Relaxed surfaces of Rh2SnTe (P21/c)

Miller indices refer to the conventional cell with roughly a = 7.8 Å, b = 6.4 Å, c = 6.0 Å, beta = 90.1°. A slab's termination, or an adsorbate's site, needn't be the most stable one. Unless it was free, the lattice is the bulk crystal's, which may come from another functional.

A (100) slab (8 Rh, 4 Sn and 4 Te atoms), relaxed in RPBE with the first 8 atoms held:
16
Lattice="6.0406 0 0 0 6.4884 0 0 0 20.4342" pbc="T T F"
Rh 2.995 4.511 9.173
Rh 6.016 5.222 9.173
Sn 1.821 0.657 9.251
Sn 4.842 2.587 9.251
Sn 1.219 3.901 11.183
Sn 4.239 5.832 11.183
Rh 0.045 1.267 11.261
Rh 3.065 1.978 11.261
Te 1.252 3.731 7.16
Te 4.272 6.002 7.16
Rh 0.108 1.374 7.386
Rh 3.128 1.87 7.386
Rh 2.932 4.619 13.048
Rh 5.953 5.114 13.048
Te 1.788 0.487 13.274
Te 4.809 2.757 13.274

A (100) slab (8 Rh, 4 Sn and 4 Te atoms), relaxed in RPBE with the first 8 atoms held:
16
Lattice="6.0406 0 0 0 6.4884 0 0 0 20.4342" pbc="T T F"
Te 1.252 3.731 5.91
Te 4.272 6.002 5.91
Rh 0.108 1.374 6.136
Rh 3.128 1.87 6.136
Rh 2.995 4.511 7.923
Rh 6.016 5.222 7.923
Sn 1.821 0.657 8.001
Sn 4.842 2.587 8.001
Sn 1.215 3.82 9.86
Sn 4.235 5.912 9.86
Rh 0.065 1.355 10.141
Rh 3.086 1.889 10.141
Rh 2.924 4.626 11.706
Rh 5.945 5.107 11.706
Te 1.766 0.451 12.092
Te 4.787 2.793 12.092

A (100) slab with H added as an adsorbate (1 H, 8 Rh, 4 Sn and 4 Te atoms), relaxed in RPBE with the first 8 atoms held:
17
Lattice="6.0406 0 0 0 6.4884 0 0 0 20.4342" pbc="T T F"
Te 1.252 3.731 5.91
Te 4.272 6.002 5.91
Rh 0.108 1.374 6.136
Rh 3.128 1.87 6.136
Rh 2.995 4.511 7.923
Rh 6.016 5.222 7.923
Sn 1.821 0.657 8.001
Sn 4.842 2.587 8.001
Sn 1.234 3.803 9.832
Sn 4.222 5.897 9.865
Rh 3.088 1.889 10.138
Rh 0.046 1.336 10.152
Rh 6.024 5.077 11.728
Rh 2.887 4.632 11.784
Te 1.777 0.529 12.08
Te 4.766 2.789 12.101
H 1.294 4.221 12.488
